Relaxed structures from a DFT study of the aqueous equilibrium [Ca(H2O)8]²⁺ + C6H5O7³⁻ ⇌ [Ca(C6H5O7)(H2O)5]⁻ + 3 H2O; ligand, in any protonation state: citrate

They can include metastable forms and fragments. Learned potentials proposed many of the starting structures.

A dissolved species (6 C, 1 Ca, 15 H and 12 O atoms, charge -1, singlet), relaxed in B3LYP-D4 in a continuum of water:
34
pbc="F F F"
Ca 1.124 0.063 0.82
O -0.756 0.768 -0.529
C -1.337 -0.314 -1.264
C -0.633 -0.382 -2.621
C 0.888 -0.58 -2.589
O 1.475 -0.654 -3.695
O 1.481 -0.658 -1.465
C -2.846 -0.033 -1.428
C -3.576 0.192 -0.094
O -4.724 -0.282 0.056
O -2.965 0.888 0.79
C -1.163 -1.669 -0.503
O -0.56 -1.642 0.611
O -1.639 -2.694 -1.041
H -0.83 0.556 -3.166
H -1.065 -1.192 -3.228
H -3.327 -0.845 -1.985
H -2.957 0.893 -2.018
O 3.539 0.154 0.048
O -0.61 0.632 2.518
O 2.34 0.65 2.878
O 1.969 -2.19 1.435
O 1.417 2.466 0.475
H -1.479 1.062 0.091
H 3.951 1.018 -0.104
H 3.205 -0.132 -0.829
H -1.506 0.654 2.127
H -0.548 1.434 3.058
H 1.932 0.488 3.743
H 3.265 0.38 2.983
H 2.297 -2.42 2.317
H 1.106 -2.635 1.348
H 0.675 2.989 0.137
H 1.857 3.036 1.124

A dissolved species (6 C, 1 Ca, 13 H and 11 O atoms, charge -1, singlet), relaxed in B3LYP-D4 in a continuum of water:
31
pbc="F F F"
Ca 0.309 1.49 -0.18
O -0.688 -0.675 -0.438
C -0.349 -1.536 0.657
C -1.408 -1.344 1.746
C -1.583 0.078 2.299
O -0.967 1.047 1.752
O -2.359 0.207 3.278
C -0.338 -2.989 0.139
C 0.609 -3.206 -1.053
O 0.633 -2.288 -1.945
O 1.276 -4.262 -1.114
C 1.065 -1.19 1.236
O 1.655 -0.162 0.786
O 1.52 -1.95 2.118
H -1.199 -2.015 2.592
H -2.385 -1.652 1.338
H -1.357 -3.235 -0.207
H -0.083 -3.682 0.949
O 2.327 2.811 -0.412
O -0.238 3.721 0.656
O 1.429 0.52 -2.192
O -1.233 2.213 -1.882
H -0.294 -1.128 -1.235
H 2.598 3.503 0.21
H 3.152 2.424 -0.744
H -0.148 4.52 0.113
H -1.046 3.855 1.175
H 1.342 -0.453 -2.237
H 1.254 0.833 -3.092
H -1.894 2.909 -1.745
H -1.602 1.636 -2.569

A dissolved species (6 C, 1 Ca, 19 H and 14 O atoms, charge -1, singlet), relaxed in B3LYP-D4 in a continuum of water:
40
pbc="F F F"
Ca 2.054 -0.539 -0.045
O -1.546 1.786 0.115
C -2.566 0.847 0.449
C -2.494 -0.401 -0.479
C -1.203 -1.189 -0.316
O -0.166 -0.756 -0.907
O -1.205 -2.215 0.418
C -3.939 1.534 0.287
C -4.181 2.165 -1.094
O -3.186 2.708 -1.674
O -5.348 2.145 -1.558
C -2.38 0.392 1.925
O -1.312 0.72 2.518
O -3.305 -0.29 2.427
H -3.35 -1.05 -0.255
H -2.573 -0.054 -1.52
H -4.745 0.826 0.511
H -4.005 2.355 1.022
O 1.146 1.742 0.182
O 1.385 -2.88 0.605
O 3.26 -1.91 -1.692
O 1.123 -0.384 2.201
O 1.686 0.339 -2.512
O 3.889 -1.376 1.389
O 3.958 0.988 -0.299
H 0.736 0.181 -2.348
H 4.814 -1.331 1.1
H 3.88 1.77 -0.868
H 0.154 1.724 0.192
H 2.989 -1.664 -2.59
H 0.222 0.02 2.297
H 0.394 -2.766 0.546
H -1.911 2.275 -0.673
H 1.763 1.297 -2.636
H 3.231 -2.879 -1.67
H 3.773 -2.281 1.717
H 4.866 0.672 -0.426
H 1.096 -1.197 2.726
H 1.6 -3.579 -0.03
H 1.398 2.255 0.964

A dissolved species (6 C, 1 Ca, 11 H and 10 O atoms, charge -1, singlet), relaxed in B3LYP-D4 in a continuum of water:
28
pbc="F F F"
Ca 0.82 -0.56 1.458
O -0.868 -0.15 -0.099
C -0.498 0.898 -1.007
C 0.384 0.336 -2.14
C 1.709 -0.341 -1.762
O 1.964 -0.591 -0.539
O 2.48 -0.634 -2.706
C -1.786 1.517 -1.589
C -2.76 0.499 -2.201
O -3.444 0.851 -3.191
O -2.848 -0.641 -1.635
C 0.286 1.984 -0.215
O 0.6 1.716 0.988
O 0.572 3.04 -0.815
H 0.613 1.14 -2.854
H -0.2 -0.413 -2.7
H -1.534 2.279 -2.336
H -2.333 2.022 -0.773
O 0.119 -2.829 1.539
O -0.283 -0.158 3.533
O 2.885 -0.812 2.599
H -1.657 -0.593 -0.534
H 0.426 -3.531 2.133
H -0.522 -3.25 0.945
H -0.444 -0.788 4.253
H -0.483 0.717 3.902
H 3.757 -0.92 2.189
H 3.043 -0.789 3.555

A dissolved species with 12 outer waters (6 C, 1 Ca, 39 H and 24 O atoms, charge -1, singlet), relaxed in B3LYP-D4 in a continuum of water:
70
pbc="F F F"
Ca 0.595 -0.083 0.354
O -0.78 0.745 -1.493
C -1.535 -0.296 -2.12
C -0.727 -0.79 -3.316
C 0.641 -1.369 -2.963
O 1.348 -1.81 -3.906
O 1.009 -1.39 -1.746
C -2.903 0.27 -2.559
C -3.688 0.946 -1.428
O -4.928 0.764 -1.364
O -3.036 1.683 -0.616
C -1.778 -1.458 -1.112
O -1.525 -1.211 0.103
O -2.212 -2.55 -1.547
H -0.571 0.045 -4.016
H -1.289 -1.56 -3.864
H -3.511 -0.521 -3.015
H -2.721 1.04 -3.328
O 3.087 0.022 0.073
O -1.314 1.064 1.707
O 1.392 0.289 2.713
O 0.964 -2.331 1.199
O 1.067 2.361 0.083
H -1.459 1.321 -1.055
H 3.354 0.823 -0.439
H 3.401 -0.749 -0.454
H -2.062 1.094 1.082
H -1.225 1.985 2.044
H 0.733 -0.102 3.326
H 2.257 -0.145 2.885
H 1.861 -2.726 1.287
H 0.392 -3.036 0.828
H 0.261 2.889 -0.135
H 1.373 2.722 0.945
O 3.588 -3.257 1.344
H 3.687 -3.016 0.397
H 3.876 -2.456 1.832
O -6.195 2.064 0.672
H -5.7 1.609 -0.058
H -5.515 2.567 1.143
O -0.995 -0.65 3.813
H -1.294 -0.013 3.118
H -1.365 -0.319 4.645
O -2.357 -2.662 2.239
H -2.125 -2.149 1.424
H -1.916 -2.15 2.945
O 0.404 -1.8 -6.453
H 1.141 -2.127 -6.99
H 0.749 -1.799 -5.522
O -0.914 -4.288 0.303
H -1.399 -4.047 1.116
H -1.391 -3.78 -0.392
O -1.25 3.884 -0.216
H -1.269 3.962 0.762
H -1.96 3.244 -0.421
O 3.946 -0.723 2.522
H 4.728 -0.293 2.898
H 3.811 -0.322 1.627
O 3.456 -2.341 -1.282
H 3.976 -2.424 -2.094
H 2.529 -2.094 -1.564
O 3.357 2.34 -1.381
H 2.493 2.524 -0.938
H 3.962 3.021 -1.051
O 1.667 2.975 2.713
H 2.469 3.305 3.144
H 1.638 1.996 2.868
O -0.947 3.678 2.56
H -1.369 4.027 3.358
H 0.013 3.579 2.769

A dissolved species with 12 outer waters (6 C, 1 Ca, 37 H and 23 O atoms, charge -1, singlet), relaxed in B3LYP-D4 in a continuum of water:
67
pbc="F F F"
Ca -0.168 1.377 -0.08
O -1.156 -0.836 0.203
C -0.46 -1.569 1.22
C -1.098 -1.207 2.566
C -1.147 0.291 2.852
O -0.351 1.053 2.234
O -1.98 0.712 3.704
C -0.61 -3.082 0.948
C -0.062 -3.481 -0.42
O -0.439 -2.778 -1.41
O 0.726 -4.46 -0.514
C 1.057 -1.192 1.198
O 1.432 -0.34 0.333
O 1.817 -1.761 2.009
H -0.535 -1.685 3.384
H -2.119 -1.612 2.602
H -1.687 -3.317 0.96
H -0.124 -3.657 1.741
O 1.64 2.756 -0.915
O -0.694 3.659 0.801
O -0.131 0.72 -2.453
O -2.494 1.817 -0.685
H -1.047 -1.37 -0.626
H 1.902 3.483 -0.304
H 2.476 2.383 -1.303
H -1.176 4.137 0.091
H -1.316 3.595 1.57
H 0.431 -0.024 -2.781
H 0.048 1.496 -3.018
H -2.555 2.72 -1.062
H -2.795 1.21 -1.398
O 1.768 -4.025 3.61
H 1.652 -4.747 2.953
H 1.716 -3.206 3.068
O 0.156 3.497 -3.099
H 0.807 3.388 -2.362
H 0.607 4.02 -3.778
O 2.54 -4.38 -2.596
H 1.861 -4.438 -1.882
H 2.452 -3.467 -2.915
O 1.193 -1.575 -3.155
H 0.597 -2.135 -2.589
H 1.056 -1.871 -4.067
O 3.348 -0.898 -1.507
H 2.727 -1.2 -2.204
H 2.746 -0.726 -0.743
O 3.868 1.706 -2.017
H 3.727 0.728 -1.896
H 3.863 1.847 -2.976
O -2.774 -0.048 -2.717
H -3.153 0.251 -3.557
H -1.812 0.161 -2.778
O 1.458 -5.984 1.605
H 1.154 -5.43 0.839
H 0.72 -6.587 1.784
O -2.334 3.375 2.994
H -3.277 3.468 2.79
H -2.228 2.437 3.295
O -3.692 -0.967 5
H -4.054 -0.435 5.723
H -3.062 -0.361 4.533
O -1.94 4.412 -1.567
H -1.227 4.21 -2.221
H -2.39 5.208 -1.885
O 1.823 4.68 1.04
H 0.863 4.449 1.076
H 1.853 5.605 0.756
